Relaxed structures from a DFT study of interstitial H near the interface of Al2O3 on GaN(0001)

They can include metastable forms and reference structures, such as a clean host or a free molecule. Learned potentials proposed many of the starting structures, and made any amorphous part.

A periodic cell (Al52Ga75H5N75O79, charge +1), relaxed in r2SCAN:
286
Lattice="11.4785 0 0 -0.4415 11.47 0 -0.3313 -0.3754 23.6772" pbc="T T T"
N 7.851 5.505 0.027
N 0.794 10.087 0.028
N 8.737 2.462 0.117
N 2.525 4.008 0.065
N 10.947 4.789 0.13
N 6.96 8.557 0.147
N 6.528 0.172 0.214
N 0.33 1.694 0.204
N 4.744 6.267 0.164
N 1.684 7.071 0.237
N 3.902 9.367 0.184
N 10.043 7.841 0.283
N 9.152 10.886 0.268
Ga 7.336 3.749 0.642
Ga 5.155 1.486 0.66
Ga 2.167 2.199 0.675
Ga 4.308 4.473 0.74
Ga 2.543 10.628 0.734
Ga 8.289 0.719 0.814
Ga 10.468 3.016 0.766
Ga 1.234 5.252 0.768
Ga 9.561 6.02 0.775
Ga 6.547 6.756 0.763
Ga 3.481 7.578 0.809
Ga 0.34 8.359 0.823
Ga 5.664 9.828 0.817
Ga 10.962 11.326 0.77
Ga 8.679 9.085 0.875
N 7.366 3.751 2.645
N 8.273 0.672 2.745
N 5.185 1.445 2.658
N 2.129 2.208 2.651
N 4.298 4.497 2.708
N 1.245 5.278 2.716
N 9.592 6.04 2.728
N 6.524 6.793 2.727
N 3.436 7.568 2.749
N 2.537 10.626 2.705
N 10.951 11.358 2.718
N 10.494 2.978 2.775
N 0.352 8.33 2.763
N 8.718 9.098 2.801
N 5.643 9.854 2.756
Ga 3.438 0.934 3.337
Ga 0.4 1.655 3.28
Ga 8.641 2.469 3.271
Ga 5.62 3.221 3.324
Ga 10.956 4.829 3.298
Ga 7.83 5.509 3.349
Ga 6.495 0.178 3.358
Ga 2.547 3.982 3.351
Ga 4.759 6.278 3.352
Ga 1.68 7.056 3.388
Ga 10.053 7.82 3.384
Ga 6.952 8.572 3.399
Ga 3.866 9.359 3.366
Ga 0.798 10.106 3.399
Ga 9.175 10.885 3.386
N 6.514 0.18 5.31
N 3.416 0.939 5.302
N 0.357 1.68 5.278
N 8.676 2.455 5.259
Ga 10.466 2.974 5.338
N 5.636 3.226 5.288
N 2.53 3.981 5.316
N 10.946 4.787 5.287
N 7.85 5.515 5.304
N 4.757 6.289 5.308
N 1.661 7.039 5.339
N 10.062 7.807 5.337
N 6.967 8.588 5.343
N 3.862 9.357 5.319
N 0.779 10.111 5.346
N 9.187 10.886 5.338
Ga 5.184 1.447 5.946
Ga 7.389 3.75 5.948
Ga 4.311 4.502 5.927
Ga 6.528 6.797 5.948
Ga 11.386 -0.089 6.005
Ga 8.281 0.664 5.957
Ga 2.108 2.205 5.984
Ga 1.233 5.261 5.992
Ga 9.6 6.032 5.97
Ga 3.433 7.567 5.952
Ga 0.345 8.321 5.989
Ga 8.744 9.091 5.973
Ga 5.631 9.866 5.957
Ga 2.544 10.628 5.977
H 10.869 2.887 7.229
N 8.307 0.67 7.905
N 5.185 1.449 7.891
N 2.095 2.191 7.946
N 7.432 3.733 7.894
N 4.315 4.506 7.869
N 9.619 6.015 7.918
N 6.551 6.807 7.891
N 3.434 7.571 7.899
N 0.353 8.306 7.941
N 8.772 9.092 7.921
N 5.64 9.878 7.901
N 2.54 10.626 7.925
N -0.062 -0.093 7.961
N 1.221 5.254 7.961
N 10.571 2.942 8.196
Ga 5.641 3.233 8.506
Ga 4.776 6.297 8.491
Ga 6.984 8.613 8.517
Ga 3.872 9.36 8.544
Ga 6.519 0.195 8.554
Ga 3.441 0.925 8.591
Ga 8.713 2.435 8.568
Ga 2.578 3.972 8.561
Ga 7.85 5.526 8.566
Ga 1.69 7.056 8.582
Ga 10.07 7.794 8.593
Ga 0.804 10.069 8.624
Ga 9.203 10.876 8.59
Ga 10.929 4.811 8.657
Ga 0.426 1.596 8.76
N 5.648 3.255 10.426
N 4.791 6.318 10.41
N 6.999 8.664 10.445
N 6.506 0.245 10.495
N 3.415 0.924 10.544
N 8.754 2.45 10.495
N 2.611 3.968 10.518
N 7.828 5.532 10.523
N 10.079 7.752 10.543
N 3.863 9.374 10.481
N 9.231 10.886 10.532
N 10.89 4.755 10.603
N 1.709 7.026 10.562
N 0.812 10.015 10.586
N 0.375 1.618 10.707
Ga 1.248 5.218 11.037
Ga 7.404 3.721 11.064
Ga 4.393 4.555 11.076
Ga 6.52 6.868 11.074
Ga 3.502 7.586 11.091
Ga 8.78 9.108 11.1
Ga 5.644 9.92 11.062
Ga 8.29 0.663 11.193
Ga 5.171 1.517 11.165
Ga 10.488 2.926 11.176
Ga 2.551 10.61 11.218
Ga 2.161 2.21 11.259
Ga 9.54 6.029 11.303
Ga 0.35 8.232 11.264
Ga -0.501 11.252 11.336
H 8.316 0.598 12.724
O 6.591 7.391 12.834
O 4.828 1.926 12.934
O 7.329 3.378 12.882
O 4.78 4.776 12.916
O 1.127 5.035 12.859
O 3.887 7.504 12.89
O 9.083 8.964 12.926
O 5.345 9.998 12.875
O 1.852 2.471 13.082
O 10.401 3.011 13.1
O 9.034 6.135 13.146
O -0.24 10.702 13.116
O 2.565 10.846 13.098
O 0.233 7.854 13.167
Al 5.609 3.305 13.747
Al 8.144 7.679 13.672
Al 0.511 3.607 13.816
Al 5.301 8.383 13.81
Al 8.729 2.909 13.903
Al 4.035 6.064 13.923
Al 4.181 10.9 13.934
Al 0.851 6.388 13.956
Al 10.575 9.199 14.089
Al 1.142 11.145 14.325
Al 2.827 2.414 14.579
O 8.656 1.333 14.756
O -0.284 5.236 14.831
O 2.44 6.203 14.773
Al 9.344 5.742 14.926
O 6.971 8.626 14.857
O 5.534 0.475 15.016
O 4.123 3.601 14.999
O 4.255 9.424 14.969
O 5.092 6.86 15.06
O 9.659 7.63 15.108
O 0.419 0.792 15.186
O 3.037 0.75 15.237
O 6.659 2.982 15.228
O 8.986 4.021 15.2
O 0.719 9.627 15.243
O 9.444 10.247 15.226
Al 10.145 0.503 15.379
O 1.348 3.162 15.393
Al 7.024 1.177 15.596
O 7.536 5.948 15.656
Al 7.959 9.647 15.951
Al 6.506 7.322 16.13
Al 7.464 4.227 16.295
Al 4.5 0.843 16.504
Al 2.427 6.496 16.52
Al -0.155 5.065 16.638
O 7.253 11.102 16.566
Al 0.615 1.977 16.654
Al 4.348 3.968 16.73
Al 4.074 9.163 16.659
O 10.322 1.438 16.857
O 0.749 6.5 16.901
O 2.592 8.221 16.856
Al 0.981 9.103 16.899
O 9.736 5.832 16.968
Al 9.624 7.617 17.026
O 7.973 8.277 17.089
O 6.143 1.45 17.21
O 3.806 2.374 17.276
O 5.329 8.059 17.349
O 5.923 4.533 17.369
O 3.229 5.214 17.423
O 10.772 8.906 17.443
O -0.026 3.558 17.525
O 3.976 10.756 17.461
O 8.499 3.828 17.782
Al 9.555 2.467 18.036
Al 7.14 0.379 18.085
O 1.511 1.406 18.134
O 1.559 9.862 18.481
Al 9.058 5.368 18.701
O 8.485 1.198 18.77
Al 3.278 2.319 18.96
O 9.696 7.229 19.013
Al 5.07 7.68 19.062
Al 10.266 9.308 19.123
Al 1.528 -0.019 19.214
Al 5.887 4.642 19.196
O 5.901 10.801 19.253
O -0.634 11.026 19.312
Al 0.3 3.473 19.397
O 2.125 3.682 19.363
Al 2.925 5.324 19.374
O 4.645 6.016 19.427
O 3.747 8.815 19.432
O 8.678 10.129 19.364
Al 4.088 10.656 19.358
O 10.556 2.2 19.515
O 10.697 4.963 19.471
O 1.67 6.645 19.46
O 3.393 0.606 19.604
Al 9.857 0.506 19.68
O 4.799 3.275 19.664
O 7.529 5.215 19.707
Al 1.945 8.448 19.651
Al -0.195 6.671 19.821
O 6.497 8.095 19.936
Al 7.106 9.69 19.861
O 0.115 8.509 20.084
O 1.577 -0.278 21.14
O 0.527 3.62 21.322
O 3.038 5.143 21.302
O 3.98 10.626 21.327
O 9.32 0.636 21.417
O 6.726 2.087 21.351
Al 5.23 2.941 21.537
O 5.799 4.771 21.529
O 2.039 8.65 21.473
O 3.401 2.287 21.55
O 8.955 3.861 21.585
Al 7.595 5.137 21.636
O 10.788 6.324 21.568
O 7.231 9.762 21.634
Al 3.165 0.459 21.665
O 8.019 6.924 21.724
O 4.829 7.644 21.746
O 10.023 9.266 21.733
Al 2.232 3.644 21.848
Al 0.475 9.59 21.754
Al 8.345 2.137 21.892
Al 10.6 4.524 21.909
Al 6.628 8.071 21.881
Al 4.474 5.899 21.974
Al 3.665 9.006 22.004
Al 9.626 7.533 22.132
Al 8.758 10.477 22.125
H 6.22 -0.238 22.869
H -0.037 1.31 22.858
H 1.354 6.734 22.895
N 3.09 0.511 23.644
N 5.249 2.867 23.641

A periodic cell (Al52Ga75H5N75O79, charge +1), relaxed in r2SCAN:
286
Lattice="11.4785 0 0 -0.4415 11.47 0 -0.3313 -0.3754 23.6772" pbc="T T T"
N 7.855 5.496 0.03
N 0.795 10.091 0.026
N 8.735 2.454 0.095
N 2.525 4.006 0.092
N 10.955 4.788 0.132
N 4.755 6.265 0.146
N 6.964 8.555 0.146
N 6.541 0.172 0.225
N 0.336 1.681 0.164
N 3.91 9.369 0.175
N 1.683 7.058 0.268
N 10.04 7.837 0.278
N 9.155 10.889 0.279
Ga 5.162 1.481 0.661
Ga 2.159 2.176 0.667
Ga 10.47 2.994 0.733
Ga 7.358 3.735 0.66
Ga 4.331 4.47 0.718
Ga 2.547 10.623 0.73
Ga 8.299 0.731 0.84
Ga 1.224 5.239 0.805
Ga 9.563 6.014 0.775
Ga 6.556 6.752 0.759
Ga 3.499 7.578 0.784
Ga 0.332 8.368 0.804
Ga 5.673 9.829 0.816
Ga 10.964 11.335 0.785
Ga 8.682 9.087 0.876
N 2.112 2.17 2.64
N 5.188 1.441 2.658
N 10.496 2.949 2.69
N 7.407 3.728 2.668
N 4.34 4.492 2.683
N 9.593 6.03 2.729
N 6.53 6.79 2.724
N 3.463 7.573 2.725
N 0.339 8.352 2.742
N 2.543 10.613 2.701
N 10.953 11.377 2.732
N 8.288 0.688 2.771
N 1.232 5.261 2.809
N 8.725 9.092 2.803
N 5.655 9.857 2.756
Ga 3.441 0.92 3.334
Ga 0.354 1.692 3.348
Ga 5.658 3.207 3.325
Ga 2.615 3.913 3.26
Ga 10.864 4.726 3.298
Ga 4.77 6.274 3.346
Ga 1.696 7.128 3.303
Ga 6.511 0.184 3.362
Ga 8.723 2.474 3.365
Ga 7.829 5.5 3.355
Ga 10.054 7.808 3.382
Ga 6.959 8.57 3.4
Ga 3.883 9.365 3.365
Ga 0.795 10.125 3.396
Ga 9.179 10.883 3.393
N 2.586 3.939 5.25
N 6.521 0.18 5.313
N 3.425 0.931 5.297
N 0.35 1.694 5.311
N 8.75 2.468 5.324
N 5.65 3.221 5.289
N 10.917 4.735 5.289
Ga 1.248 5.249 5.295
N 7.855 5.514 5.311
N 4.758 6.285 5.303
N 1.678 7.077 5.284
N 10.069 7.8 5.336
N 6.97 8.584 5.344
N 3.869 9.35 5.319
N 0.785 10.1 5.343
N 9.188 10.877 5.342
Ga 5.189 1.443 5.947
Ga 4.333 4.498 5.925
Ga 11.391 -0.088 5.994
Ga 8.291 0.676 5.962
Ga 2.104 2.183 5.975
Ga 10.513 2.951 5.988
Ga 7.413 3.733 5.954
Ga 9.61 6.027 5.973
Ga 6.535 6.793 5.95
Ga 3.446 7.564 5.956
Ga 0.339 8.322 5.992
Ga 8.747 9.089 5.975
Ga 5.639 9.868 5.958
Ga 2.548 10.623 5.975
H 1.059 5.303 7.229
N -0.075 -0.092 7.949
N 8.293 0.663 7.913
N 5.173 1.449 7.893
N 2.094 2.203 7.933
N 10.518 2.957 7.949
N 7.415 3.737 7.902
N 4.303 4.509 7.867
N 9.61 6.013 7.923
N 6.534 6.81 7.893
N 3.417 7.569 7.902
N 0.349 8.307 7.943
N 8.769 9.083 7.924
N 5.633 9.877 7.903
N 2.532 10.625 7.922
N 1.195 5.263 8.231
Ga 5.638 3.229 8.508
Ga 4.764 6.298 8.5
Ga 6.979 8.614 8.52
Ga 3.868 9.366 8.546
Ga 6.51 0.199 8.558
Ga 3.424 0.925 8.589
Ga 0.347 1.668 8.646
Ga 8.73 2.44 8.55
Ga 2.606 3.94 8.597
Ga 7.831 5.527 8.566
Ga 10.065 7.785 8.602
Ga 0.788 10.089 8.62
Ga 9.194 10.875 8.584
Ga 10.822 4.724 8.684
Ga 1.69 7.119 8.657
N 5.631 3.256 10.43
N 4.776 6.321 10.418
N 6.989 8.665 10.449
N 6.485 0.248 10.502
N 3.397 0.926 10.54
N 8.74 2.447 10.485
N 2.604 3.971 10.539
N 7.812 5.534 10.525
N 3.853 9.374 10.483
N 9.217 10.884 10.527
N 0.346 1.636 10.637
N 10.859 4.736 10.622
N 1.699 7.039 10.611
N 10.071 7.748 10.552
N 0.8 10.018 10.581
Ga 1.224 5.215 11.04
Ga 7.393 3.717 11.058
Ga 4.385 4.558 11.091
Ga 6.509 6.87 11.081
Ga 3.498 7.593 11.115
Ga 8.771 9.109 11.102
Ga 5.634 9.923 11.068
Ga 8.276 0.663 11.185
Ga 5.147 1.522 11.172
Ga 2.125 2.205 11.234
Ga 10.467 2.91 11.183
Ga 2.538 10.612 11.214
Ga 9.522 6.025 11.311
Ga 0.332 8.246 11.288
Ga -0.513 11.268 11.307
H 8.308 0.602 12.717
O 6.585 7.394 12.84
O 4.791 1.947 12.94
O 7.319 3.371 12.878
O 4.784 4.789 12.924
O 1.111 5.029 12.863
O 3.885 7.509 12.908
O 9.076 8.965 12.929
O 5.335 9.998 12.881
O 1.827 2.452 13.065
O 10.39 2.994 13.107
O -0.248 10.709 13.098
O 2.557 10.84 13.093
O 9.023 6.134 13.152
O 0.22 7.856 13.183
Al 8.139 7.681 13.678
Al 5.604 3.313 13.75
Al 0.501 3.594 13.815
Al 5.299 8.386 13.82
Al 8.717 2.906 13.906
Al 4.031 6.066 13.936
Al 4.167 10.896 13.942
Al 0.839 6.383 13.961
Al 10.568 9.207 14.087
Al 1.132 11.15 14.312
Al 2.836 2.41 14.547
O 8.648 1.33 14.758
O -0.294 5.234 14.837
O 2.43 6.204 14.777
Al 9.335 5.74 14.931
O 6.965 8.626 14.863
O 5.529 0.478 15.011
O 4.116 3.611 14.996
O 4.25 9.425 14.978
O 5.087 6.861 15.073
O 9.646 7.629 15.112
O 3.038 0.749 15.223
O 0.413 0.794 15.177
O 6.652 2.983 15.229
O 8.976 4.02 15.2
O 0.711 9.637 15.239
O 9.439 10.249 15.226
Al 10.14 0.506 15.375
O 1.355 3.156 15.38
Al 7.019 1.176 15.596
O 7.529 5.947 15.664
Al 7.956 9.648 15.955
Al 6.502 7.323 16.139
Al 7.458 4.225 16.3
Al 4.496 0.845 16.5
Al 2.419 6.498 16.524
Al 0.618 1.976 16.644
Al -0.162 5.065 16.641
O 7.247 11.101 16.567
Al 4.343 3.971 16.728
Al 4.068 9.164 16.668
O 10.323 1.437 16.854
O 0.744 6.495 16.91
O 2.583 8.224 16.857
Al 0.977 9.115 16.896
O 9.729 5.832 16.973
Al 9.62 7.617 17.028
O 7.969 8.278 17.094
O 6.139 1.449 17.21
O 3.805 2.375 17.27
O 5.918 4.532 17.373
O 3.23 5.22 17.426
O 5.324 8.061 17.357
O 10.77 8.907 17.441
O -0.027 3.555 17.52
O 3.972 10.761 17.463
O 8.498 3.825 17.783
Al 9.558 2.466 18.033
Al 7.139 0.381 18.085
O 1.512 1.404 18.126
O 1.558 9.866 18.48
Al 9.056 5.366 18.703
O 8.487 1.198 18.767
Al 3.273 2.322 18.952
O 9.696 7.231 19.016
Al 5.069 7.683 19.07
Al 10.265 9.308 19.121
Al 1.526 -0.016 19.213
Al 5.884 4.639 19.2
O 5.901 10.803 19.254
O -0.634 11.025 19.31
Al 0.3 3.473 19.395
O 2.121 3.683 19.355
Al 2.921 5.322 19.375
O 4.642 6.017 19.44
O 3.746 8.82 19.434
O 8.677 10.13 19.358
Al 4.088 10.663 19.358
O 10.558 2.199 19.513
O 10.699 4.963 19.469
O 1.672 6.648 19.462
O 3.391 0.614 19.607
Al 1.943 8.452 19.649
Al 9.856 0.503 19.677
O 4.789 3.276 19.664
O 7.528 5.213 19.707
Al -0.193 6.673 19.819
O 6.5 8.097 19.936
Al 7.107 9.693 19.862
O 0.115 8.511 20.083
O 1.576 -0.273 21.139
O 6.727 2.087 21.326
O 0.531 3.621 21.325
O 3.033 5.141 21.307
O 3.982 10.632 21.323
O 9.32 0.632 21.412
Al 5.232 2.937 21.535
O 5.802 4.765 21.523
O 2.039 8.655 21.472
O 3.399 2.293 21.565
O 8.961 3.861 21.585
Al 7.597 5.131 21.637
O 10.792 6.326 21.567
O 7.234 9.762 21.635
Al 3.166 0.462 21.663
O 8.018 6.919 21.724
O 4.831 7.648 21.74
O 10.021 9.268 21.735
Al 0.473 9.595 21.752
Al 8.342 2.132 21.88
Al 2.23 3.646 21.866
Al 10.606 4.527 21.911
Al 6.631 8.072 21.88
Al 4.479 5.9 21.954
Al 3.667 9.011 21.994
Al 9.624 7.532 22.126
Al 8.759 10.48 22.135
H -0.02 1.275 22.82
H 6.245 -0.233 22.88
H 1.34 6.687 22.923
N 3.098 0.505 23.642
N 5.267 2.858 23.639

A periodic cell (Al52Ga75H5N75O79, charge +1), relaxed in r2SCAN:
286
Lattice="11.4785 0 0 -0.4415 11.47 0 -0.3313 -0.3754 23.6772" pbc="T T T"
N 7.854 5.5 0.036
N 0.79 10.087 0.035
N 8.733 2.459 0.11
N 2.52 4.006 0.077
N 10.947 4.787 0.124
N 6.958 8.555 0.149
N 6.531 0.172 0.226
N 0.331 1.689 0.191
N 4.742 6.265 0.169
N 1.679 7.063 0.249
N 3.899 9.365 0.188
N 10.04 7.835 0.291
N 9.15 10.888 0.281
Ga 5.153 1.485 0.664
Ga 2.155 2.196 0.692
Ga 7.343 3.742 0.659
Ga 4.305 4.469 0.745
Ga 2.54 10.627 0.737
Ga 8.292 0.728 0.835
Ga 10.468 3.011 0.759
Ga 1.22 5.245 0.791
Ga 9.567 6.008 0.792
Ga 6.548 6.752 0.766
Ga 3.476 7.574 0.812
Ga 0.337 8.358 0.827
Ga 5.663 9.828 0.819
Ga 10.962 11.335 0.787
Ga 8.678 9.084 0.879
N 5.179 1.443 2.662
N 2.108 2.204 2.67
N 10.493 2.974 2.724
N 7.381 3.736 2.665
N 4.296 4.492 2.713
N 1.223 5.266 2.739
N 9.603 6.021 2.747
N 6.522 6.789 2.729
N 2.535 10.623 2.707
N 10.949 11.372 2.734
N 8.279 0.686 2.766
N 3.431 7.564 2.753
N 0.349 8.331 2.767
N 8.717 9.092 2.805
N 5.642 9.854 2.759
Ga 3.427 0.935 3.334
Ga 0.354 1.691 3.333
Ga 8.7 2.482 3.324
Ga 5.627 3.217 3.321
Ga 7.832 5.504 3.348
Ga 6.498 0.183 3.355
Ga 2.541 3.977 3.354
Ga 10.937 4.764 3.359
Ga 4.756 6.274 3.35
Ga 1.669 7.047 3.386
Ga 10.054 7.807 3.381
Ga 6.95 8.569 3.397
Ga 3.863 9.357 3.364
Ga 0.792 10.111 3.396
Ga 9.175 10.883 3.384
N 6.509 0.177 5.311
N 3.416 0.934 5.302
N 0.335 1.691 5.311
N 8.694 2.458 5.297
N 5.63 3.225 5.29
N 2.527 3.979 5.324
N 10.931 4.752 5.33
N 7.844 5.518 5.306
N 4.753 6.287 5.309
N 1.658 7.039 5.34
N 10.06 7.807 5.337
N 6.963 8.587 5.343
N 3.861 9.354 5.32
N 0.78 10.106 5.346
N 9.184 10.88 5.34
Ga 10.449 2.955 5.804
Ga 8.277 0.663 5.938
Ga 5.181 1.446 5.938
Ga 7.385 3.748 5.93
Ga 4.305 4.5 5.92
Ga 6.523 6.796 5.942
Ga 3.429 7.566 5.946
Ga 5.628 9.864 5.95
Ga 11.387 -0.09 5.988
Ga 2.102 2.193 5.965
Ga 1.22 5.264 5.98
Ga 9.601 6.031 5.958
Ga 0.341 8.32 5.983
Ga 8.741 9.089 5.964
Ga 2.543 10.624 5.971
H 0.102 3.177 7.529
N 8.319 0.676 7.897
N 5.186 1.452 7.888
N 2.081 2.192 7.945
N 10.647 2.993 7.92
N 7.443 3.744 7.885
N 4.315 4.507 7.869
N 9.598 6.042 7.915
N 6.54 6.812 7.889
N 3.431 7.574 7.897
N 0.351 8.301 7.94
N 8.762 9.094 7.918
N 5.64 9.884 7.899
N 2.538 10.628 7.923
N -0.069 -0.123 7.953
N 1.212 5.252 7.966
Ga 6.518 0.198 8.548
Ga 8.693 2.436 8.535
Ga 5.641 3.236 8.498
Ga 4.77 6.3 8.489
Ga 6.978 8.614 8.514
Ga 3.873 9.363 8.54
Ga 3.441 0.926 8.584
Ga 2.582 3.975 8.561
Ga 7.84 5.542 8.563
Ga 1.691 7.057 8.579
Ga 10.064 7.81 8.591
Ga 0.809 10.055 8.621
Ga 9.197 10.865 8.584
Ga 0.419 1.538 8.741
Ga 10.897 4.866 8.655
N 8.781 2.468 10.44
N 5.654 3.257 10.419
N 4.791 6.321 10.41
N 6.998 8.667 10.444
N 6.515 0.253 10.492
N 3.415 0.926 10.537
N 2.616 3.971 10.516
N 7.828 5.54 10.52
N 10.079 7.757 10.543
N 3.867 9.379 10.477
N 9.23 10.886 10.527
N 10.889 4.759 10.587
N 1.71 7.03 10.56
N 0.813 10.016 10.584
N 0.367 1.622 10.677
Ga 7.411 3.728 11.047
Ga 1.253 5.223 11.028
Ga 4.399 4.558 11.074
Ga 6.517 6.874 11.076
Ga 3.503 7.591 11.089
Ga 8.777 9.108 11.102
Ga 5.646 9.926 11.063
Ga 8.303 0.676 11.167
Ga 5.172 1.521 11.16
Ga 2.162 2.213 11.244
Ga 10.498 2.936 11.163
Ga 2.552 10.611 11.215
Ga 9.536 6.037 11.304
Ga 0.35 8.234 11.266
Ga -0.504 11.247 11.333
H 8.357 0.678 12.698
O 1.115 5.035 12.848
O 6.595 7.395 12.835
O 4.82 1.93 12.925
O 7.335 3.364 12.858
O 4.788 4.779 12.914
O 3.894 7.512 12.887
O 9.082 8.966 12.926
O 5.346 10.008 12.874
O 1.845 2.465 13.065
O 10.4 3.01 13.082
O 9.037 6.135 13.143
O -0.241 10.704 13.111
O 2.563 10.842 13.092
O 0.233 7.851 13.165
Al 5.61 3.303 13.741
Al 8.147 7.68 13.677
Al 0.509 3.607 13.811
Al 5.305 8.393 13.812
Al 8.727 2.902 13.895
Al 4.043 6.071 13.917
Al 4.175 10.907 13.938
Al 0.851 6.385 13.954
Al 10.575 9.198 14.092
Al 1.142 11.14 14.325
Al 2.831 2.407 14.561
O 8.659 1.326 14.749
O -0.28 5.229 14.829
O 2.445 6.199 14.761
Al 9.347 5.739 14.927
O 6.971 8.63 14.856
O 5.537 0.482 15.012
O 4.127 3.591 14.992
O 4.259 9.431 14.97
O 5.093 6.865 15.06
O 9.656 7.63 15.103
O 3.045 0.743 15.222
O 0.423 0.787 15.187
O 6.668 2.981 15.211
O 8.984 4.02 15.187
O 0.715 9.62 15.238
O 9.444 10.248 15.226
Al 10.149 0.504 15.38
O 1.355 3.154 15.376
Al 7.029 1.176 15.594
O 7.536 5.949 15.65
Al 7.96 9.648 15.953
Al 6.507 7.324 16.132
Al 7.463 4.227 16.288
Al 4.504 0.846 16.503
Al 2.435 6.503 16.507
Al -0.146 5.078 16.639
O 7.252 11.102 16.566
Al 0.619 1.983 16.651
Al 4.342 3.967 16.724
Al 4.078 9.17 16.662
O 10.322 1.455 16.846
O 2.6 8.225 16.847
O 0.749 6.528 16.87
Al 0.978 9.087 16.895
O 9.738 5.831 16.958
Al 9.622 7.616 17.03
O 7.97 8.274 17.085
O 6.149 1.456 17.206
O 3.806 2.372 17.274
O 5.331 8.062 17.35
O 5.92 4.529 17.36
O 3.223 5.214 17.411
O 10.766 8.909 17.44
O -0.003 3.569 17.517
O 3.981 10.762 17.462
O 8.5 3.83 17.773
Al 9.548 2.466 18.036
Al 7.138 0.379 18.086
O 1.511 1.402 18.127
O 1.554 9.856 18.476
Al 9.056 5.367 18.7
O 8.486 1.196 18.767
Al 3.283 2.321 18.962
O 9.692 7.225 19.003
Al 5.068 7.682 19.064
Al 10.267 9.315 19.12
Al 1.529 -0.021 19.21
Al 5.885 4.641 19.191
O 5.901 10.803 19.257
O -0.634 11.03 19.309
Al 0.304 3.477 19.392
O 2.128 3.683 19.355
Al 2.922 5.324 19.375
O 4.642 6.015 19.417
O 3.744 8.817 19.429
O 8.676 10.129 19.359
Al 4.088 10.657 19.364
O 10.557 2.205 19.506
O 10.699 4.966 19.458
O 1.665 6.646 19.451
O 3.391 0.606 19.603
Al 9.857 0.508 19.683
O 4.799 3.275 19.662
O 7.526 5.212 19.703
Al 1.94 8.449 19.652
Al -0.202 6.673 19.823
O 6.495 8.098 19.938
Al 7.106 9.693 19.867
O 0.108 8.509 20.082
O 1.575 -0.28 21.14
O 6.722 2.086 21.344
O 0.528 3.625 21.316
O 3.036 5.143 21.303
O 3.974 10.625 21.33
O 9.319 0.634 21.416
Al 5.229 2.942 21.543
O 5.797 4.772 21.531
O 2.034 8.648 21.474
O 3.398 2.289 21.553
O 8.953 3.86 21.581
Al 7.593 5.134 21.642
O 10.781 6.323 21.564
O 7.233 9.762 21.638
Al 3.16 0.46 21.673
O 8.016 6.922 21.726
O 4.825 7.643 21.745
O 10.02 9.265 21.741
Al 0.47 9.591 21.762
Al 8.339 2.135 21.893
Al 2.229 3.646 21.861
Al 10.599 4.522 21.913
Al 6.626 8.071 21.884
Al 4.471 5.898 21.982
Al 3.66 9.004 22.008
Al 9.622 7.529 22.141
Al 8.758 10.479 22.138
H -0.023 1.294 22.846
H 6.231 -0.234 22.881
H 1.345 6.717 22.906
N 5.251 2.866 23.648
N 3.086 0.512 23.651
